Relaxed structures: Fm-3m LiF(100) on Fm-3m SnF3(100)

5 cells of LiF(100) on 1 of SnF3(100), with [031] along [011]; the film is strained by −2.1% and −2.1% in the plane and +1.7% along its normal. The learned potential PET-MAD placed the film on the substrate, for up to three pairs of terminations. DFT then relaxed up to 6 Å on each side of the interface, with the rest of the substrate held and the rest of the film rigid, and the same atoms of each slab alone.

The interface (75 F, 45 Li and 10 Sn atoms), relaxed in r2SCAN+rVV10:
130
Lattice="6.1395 0 0 0 6.1395 0 0 0 51.2" pbc="T T F"
F 6.086 0.199 6.829
F 1.417 4.397 8.449
Sn 3.082 2.627 8.511
F 4.707 4.386 8.485
Sn 6.131 5.793 8.658
F 1.4 1.028 9.12
F 4.718 1.019 9.158
F 0.011 5.295 10.58
F 3.069 3.047 10.654
Sn 0 0 12.684
F 1.667 1.667 12.684
F 4.472 1.667 12.684
Sn 3.07 3.07 12.684
F 1.667 4.472 12.684
F 4.472 4.472 12.684
F 3.07 3.07 14.667
F 0 0 15.042
Sn 0 0 17.025
F 1.402 1.402 17.025
F 4.737 1.402 17.025
Sn 3.07 3.07 17.025
F 1.402 4.737 17.025
F 4.737 4.737 17.025
F 0 0 19.008
F 3.07 3.07 19.383
Sn 0 0 21.366
F 1.667 1.667 21.366
F 4.472 1.667 21.366
Sn 3.07 3.07 21.366
F 1.667 4.472 21.366
F 4.472 4.472 21.366
F 3.026 3.068 23.387
F 6.016 3.031 23.607
F 0.943 0.322 23.659
F 4.392 0.531 23.9
Sn 5.877 1.466 24.715
Sn 2.819 3.927 25.381
F 1.431 2.294 25.613
F 4.523 2.623 25.824
F 5.889 0.196 26.175
F 2.684 3.424 27.721
Li 5.749 0.283 28.048
Li 2.03 1.492 28.095
Li 4.564 2.718 28.066
F 3.877 0.931 28.188
F 0.242 2.162 28.204
Li 0.783 4.004 28.231
F 5.103 4.577 28.197
F 1.482 5.792 28.214
Li 3.319 5.268 28.292
F 5.742 0.293 30.21
Li 3.913 0.928 30.163
F 2.072 1.551 30.184
Li 0.211 2.125 30.158
F 4.495 2.765 30.188
F 0.861 3.972 30.192
Li 5.138 4.592 30.179
F 3.283 5.188 30.207
Li 1.438 5.841 30.178
Li 2.682 3.355 30.325
Li 5.744 0.295 32.205
F 3.902 0.912 32.219
Li 2.057 1.513 32.224
F 0.223 2.138 32.217
Li 4.529 2.745 32.224
F 2.677 3.364 32.239
Li 0.827 3.981 32.227
F 5.133 4.589 32.22
Li 3.296 5.217 32.227
F 1.45 5.82 32.218
F 5.747 0.292 34.242
Li 3.905 0.906 34.242
F 2.063 1.52 34.242
Li 0.221 2.134 34.242
F 4.519 2.748 34.242
Li 2.677 3.362 34.242
F 0.835 3.976 34.242
Li 5.133 4.59 34.242
F 3.291 5.204 34.242
Li 1.449 5.818 34.242
Li 5.747 0.292 36.259
F 3.905 0.906 36.259
Li 2.063 1.52 36.259
F 0.221 2.134 36.259
Li 4.519 2.748 36.259
F 2.677 3.362 36.259
Li 0.835 3.976 36.259
F 5.133 4.59 36.259
Li 3.291 5.204 36.259
F 1.449 5.818 36.259
F 5.747 0.292 38.276
Li 3.905 0.906 38.276
F 2.063 1.52 38.276
Li 0.221 2.134 38.276
F 4.519 2.748 38.276
Li 2.677 3.362 38.276
F 0.835 3.976 38.276
Li 5.133 4.59 38.276
F 3.291 5.204 38.276
Li 1.449 5.818 38.276
Li 5.747 0.292 40.292
F 3.905 0.906 40.292
Li 2.063 1.52 40.292
F 0.221 2.134 40.292
Li 4.519 2.748 40.292
F 2.677 3.362 40.292
Li 0.835 3.976 40.292
F 5.133 4.59 40.292
Li 3.291 5.204 40.292
F 1.449 5.818 40.292
F 5.749 0.292 42.314
Li 3.908 0.906 42.321
F 2.065 1.52 42.314
Li 0.225 2.134 42.321
F 4.521 2.748 42.314
Li 2.68 3.362 42.321
F 0.838 3.976 42.314
Li 5.136 4.59 42.321
F 3.293 5.204 42.314
Li 1.453 5.818 42.321
Li 5.749 0.289 44.285
Li 2.066 1.517 44.285
Li 4.521 2.745 44.285
Li 0.838 3.973 44.285
Li 3.294 5.201 44.285
F 3.908 0.906 44.366
F 0.224 2.134 44.366
F 2.68 3.362 44.366
F 5.136 4.59 44.366
F 1.452 5.818 44.366

The strained slab of Fm-3m LiF(100) alone (45 F and 45 Li atoms), relaxed in r2SCAN+rVV10:
90
Lattice="6.1395 0 0 0 6.1395 0 0 0 30.24" pbc="T T F"
F 3.907 0.884 7.027
F 0.223 2.112 7.027
F 2.679 3.34 7.027
F 5.135 4.568 7.027
F 1.451 5.796 7.027
Li 5.749 0.269 7.086
Li 2.065 1.497 7.086
Li 4.521 2.725 7.086
Li 0.837 3.953 7.086
Li 3.293 5.181 7.086
F 5.748 0.271 9.07
Li 3.906 0.884 9.057
F 2.065 1.499 9.07
Li 0.222 2.112 9.057
F 4.521 2.727 9.07
Li 2.678 3.34 9.057
F 0.837 3.955 9.07
Li 5.134 4.568 9.057
F 3.293 5.182 9.07
Li 1.45 5.795 9.057
Li 5.747 0.271 11.086
F 3.906 0.885 11.085
Li 2.063 1.499 11.086
F 0.222 2.113 11.085
Li 4.519 2.726 11.086
F 2.678 3.341 11.085
Li 0.836 3.954 11.086
F 5.134 4.569 11.085
Li 3.291 5.182 11.086
F 1.45 5.797 11.085
F 5.747 0.272 13.105
Li 3.905 0.886 13.105
F 2.063 1.5 13.105
Li 0.222 2.114 13.105
F 4.519 2.728 13.105
Li 2.677 3.342 13.105
F 0.836 3.956 13.105
Li 5.133 4.57 13.105
F 3.291 5.184 13.105
Li 1.449 5.798 13.105
Li 5.747 0.272 15.121
F 3.905 0.886 15.121
Li 2.063 1.5 15.121
F 0.222 2.114 15.121
Li 4.519 2.728 15.121
F 2.677 3.342 15.121
Li 0.836 3.956 15.121
F 5.133 4.57 15.121
Li 3.291 5.184 15.121
F 1.449 5.798 15.121
F 5.747 0.272 17.138
Li 3.905 0.886 17.138
F 2.063 1.5 17.138
Li 0.222 2.114 17.138
F 4.519 2.728 17.138
Li 2.677 3.342 17.138
F 0.836 3.956 17.138
Li 5.133 4.57 17.138
F 3.291 5.184 17.138
Li 1.449 5.798 17.138
Li 5.747 0.272 19.155
F 3.905 0.886 19.155
Li 2.063 1.5 19.155
F 0.222 2.114 19.155
Li 4.519 2.728 19.155
F 2.677 3.342 19.155
Li 0.836 3.956 19.155
F 5.133 4.57 19.155
Li 3.291 5.184 19.155
F 1.449 5.798 19.155
F 5.749 0.272 21.176
Li 3.908 0.886 21.184
F 2.066 1.5 21.176
Li 0.225 2.114 21.184
F 4.521 2.728 21.176
Li 2.68 3.342 21.184
F 0.838 3.956 21.176
Li 5.136 4.57 21.184
F 3.293 5.184 21.176
Li 1.453 5.798 21.184
Li 5.75 0.269 23.148
Li 2.066 1.497 23.148
Li 4.522 2.725 23.148
Li 0.838 3.953 23.148
Li 3.294 5.181 23.148
F 3.908 0.886 23.229
F 0.224 2.114 23.229
F 2.68 3.342 23.229
F 5.136 4.57 23.229
F 1.452 5.798 23.229
